Relaxed crystal structures

Ir2ZnB2 (I4/mmm), relaxed in r2SCAN:
{"group": "I4/mmm", "cell": {"a": 2.967, "c": 12.607}, "sites": [["Ir", "4e", 0, 0, 0.3729], ["Zn", "2a", 0, 0, 0], ["B", "4d", 0, 0.5, 0.25]]}

Ir2GaB2 (I4/mmm), relaxed in r2SCAN:
{"group": "I4/mmm", "cell": {"a": 3.087, "c": 11.994}, "sites": [["Ir", "4e", 0, 0, 0.376], ["Ga", "2a", 0, 0, 0], ["B", "4d", 0, 0.5, 0.25]]}

NdPdPt2B (P4mm), relaxed in r2SCAN:
{"group": "P4mm", "cell": {"a": 4.021, "c": 5.034}, "sites": [["Nd", "1a", 0, 0, 0], ["Pd", "1b", 0.5, 0.5, 0.1033], ["Pt", "2c", 0.5, 0, 0.5034], ["B", "1b", 0.5, 0.5, 0.6779]]}

PrPd2PtB (P4mm), relaxed in r2SCAN:
{"group": "P4mm", "cell": {"a": 4.064, "c": 5.012}, "sites": [["Pr", "1a", 0, 0, 0], ["Pd", "2c", 0.5, 0, 0.4884], ["Pt", "1b", 0.5, 0.5, 0.8876], ["B", "1b", 0.5, 0.5, 0.3026]]}

ThIrPt2B (P4mm), relaxed in r2SCAN:
{"group": "P4mm", "cell": {"a": 3.989, "c": 5.161}, "sites": [["Th", "1a", 0, 0, 0], ["Ir", "1b", 0.5, 0.5, 0.1107], ["Pt", "2c", 0.5, 0, 0.5097], ["B", "1b", 0.5, 0.5, 0.7083]]}

LuPt3B (P4mm), relaxed in r2SCAN:
{"group": "P4mm", "cell": {"a": 3.927, "c": 5.02}, "sites": [["Lu", "1a", 0, 0, 0], ["Pt", "1b", 0.5, 0.5, 0.1232], ["Pt", "2c", 0.5, 0, 0.5247], ["B", "1b", 0.5, 0.5, 0.7173]]}
